Relaxed structures: Fm-3m PbTe(110) on Fd-3m Si(110)

2 cells of PbTe(110) on 3 of Si(110), with [001] along [1-1-2]; the film is strained by +2.2% and +2.2% in the plane and −1.7% along its normal. The learned potential PET-MAD placed the film on the substrate, for up to three pairs of terminations. DFT then relaxed up to 6 Å on each side of the interface, with the rest of the substrate held and the rest of the film rigid, and the same atoms of each slab alone.

The interface (6 H, 20 Pb, 72 Si and 20 Te atoms), relaxed in r2SCAN+rVV10:
118
Lattice="3.8403 5.431 0 -7.6806 5.431 0 0 0 60.48" pbc="T T F"
H 0.008 2.223 7.645
H -5.749 4.58 7.645
H -1.909 4.58 7.645
H 1.932 4.58 7.645
H -3.832 7.654 7.645
H 0.008 7.654 7.645
Si 0.008 1.355 8.862
Si -5.753 5.451 8.861
Si -1.913 5.451 8.861
Si 1.927 5.451 8.861
Si -3.832 6.786 8.862
Si 0.008 6.786 8.862
Si -3.835 2.723 10.761
Si 0.006 2.723 10.761
Si -5.754 4.077 10.76
Si -1.914 4.077 10.76
Si 1.927 4.077 10.76
Si -3.835 8.154 10.761
Si 0.004 1.359 12.674
Si -5.758 5.435 12.675
Si -1.918 5.435 12.675
Si 1.922 5.435 12.675
Si -3.836 6.79 12.674
Si 0.004 6.79 12.674
Si -3.84 2.716 14.588
Si 0 2.716 14.588
Si -5.76 4.073 14.588
Si -1.92 4.073 14.588
Si 1.92 4.073 14.588
Si -3.84 8.146 14.588
Si 0 1.358 16.508
Si -5.76 5.431 16.508
Si -1.92 5.431 16.508
Si 1.92 5.431 16.508
Si -3.84 6.789 16.508
Si 0 6.789 16.508
Si -3.84 2.716 18.429
Si 0 2.716 18.429
Si -5.76 4.073 18.429
Si -1.92 4.073 18.429
Si 1.92 4.073 18.429
Si -3.84 8.146 18.429
Si 0 1.358 20.349
Si -5.76 5.431 20.349
Si -1.92 5.431 20.349
Si 1.92 5.431 20.349
Si -3.84 6.789 20.349
Si 0 6.789 20.349
Si -3.84 2.716 22.269
Si 0 2.716 22.269
Si -5.76 4.073 22.269
Si -1.92 4.073 22.269
Si 1.92 4.073 22.269
Si -3.84 8.146 22.269
Si 0 1.358 24.189
Si -5.76 5.431 24.189
Si -1.92 5.431 24.189
Si 1.92 5.431 24.189
Si -3.84 6.789 24.189
Si 0 6.789 24.189
Si -0.012 2.724 26.101
Si -1.932 4.05 26.095
Si -0.021 8.13 26.143
Si -3.857 8.171 26.079
Si -1.937 9.515 26.105
Si 1.899 4.103 26.154
Si -3.838 6.756 27.937
Si -1.933 5.384 28.023
Si -5.816 5.474 27.992
Si -0.033 1.438 28.051
Si 1.922 5.463 28.122
Si -0.044 6.78 28.109
Si -3.751 8.148 29.789
Si -3.994 2.883 29.922
Si 1.923 3.912 29.932
Si -1.973 4.035 29.964
Si -5.86 4.306 30.014
Si -0.043 2.655 30.084
Pb -2.98 6.097 31.555
Pb -6.665 6.356 32.017
Te 2.592 4.468 32.341
Te -0.403 7.364 32.286
Te -4.096 6.128 34.382
Pb -2.477 8.777 34.549
Te -0.653 3.261 34.604
Pb 1.092 5.787 34.634
Pb 1.339 2.032 36.733
Pb -2.501 4.747 36.733
Te 3.26 4.747 36.733
Te -0.581 7.463 36.733
Te -0.581 3.39 38.994
Te -4.421 6.105 38.994
Pb 1.339 6.105 38.994
Pb -2.501 8.821 38.994
Pb 1.339 2.032 41.256
Pb -2.501 4.747 41.256
Te 3.26 4.747 41.256
Te -0.581 7.463 41.256
Te -0.581 3.39 43.518
Te -4.421 6.105 43.518
Pb 1.339 6.105 43.518
Pb -2.501 8.821 43.518
Pb 1.339 2.032 45.779
Pb -2.501 4.747 45.779
Te 3.26 4.747 45.779
Te -0.581 7.463 45.779
Te -0.581 3.39 48.041
Te -4.421 6.105 48.041
Pb 1.339 6.105 48.041
Pb -2.501 8.821 48.041
Te 3.259 4.745 50.473
Te -0.581 7.46 50.473
Pb 1.34 2.031 50.584
Pb -2.5 4.747 50.584
Pb 1.347 6.12 52.467
Pb -2.493 8.835 52.467
Te -0.583 3.386 52.635
Te -4.423 6.102 52.635

The strained slab of Fm-3m PbTe(110) alone (20 Pb and 20 Te atoms), relaxed in r2SCAN+rVV10:
40
Lattice="3.8403 5.431 0 -7.6806 5.431 0 0 0 33.6" pbc="T T F"
Te 3.099 4.985 6.567
Te -0.741 7.701 6.567
Pb 0.989 2.005 6.713
Pb -2.852 4.721 6.713
Pb 1.13 6.269 8.637
Pb -2.71 8.985 8.637
Te -0.776 3.58 8.718
Te -4.616 6.296 8.718
Pb 1.124 2.195 11.131
Pb -2.717 4.91 11.131
Te 3.044 4.91 11.131
Te -0.796 7.626 11.131
Te -0.796 3.553 13.393
Te -4.637 6.268 13.393
Pb 1.124 6.268 13.393
Pb -2.717 8.984 13.393
Pb 1.124 2.195 15.654
Pb -2.717 4.91 15.654
Te 3.044 4.91 15.654
Te -0.796 7.626 15.654
Te -0.796 3.553 17.916
Te -4.637 6.268 17.916
Pb 1.124 6.268 17.916
Pb -2.717 8.984 17.916
Pb 1.124 2.195 20.177
Pb -2.717 4.91 20.177
Te 3.044 4.91 20.177
Te -0.796 7.626 20.177
Te -0.796 3.553 22.439
Te -4.637 6.268 22.439
Pb 1.124 6.268 22.439
Pb -2.717 8.984 22.439
Te 3.043 4.907 24.872
Te -0.797 7.623 24.872
Pb 1.124 2.194 24.982
Pb -2.716 4.909 24.982
Pb 1.131 6.283 26.865
Pb -2.709 8.998 26.865
Te -0.799 3.549 27.033
Te -4.639 6.264 27.033
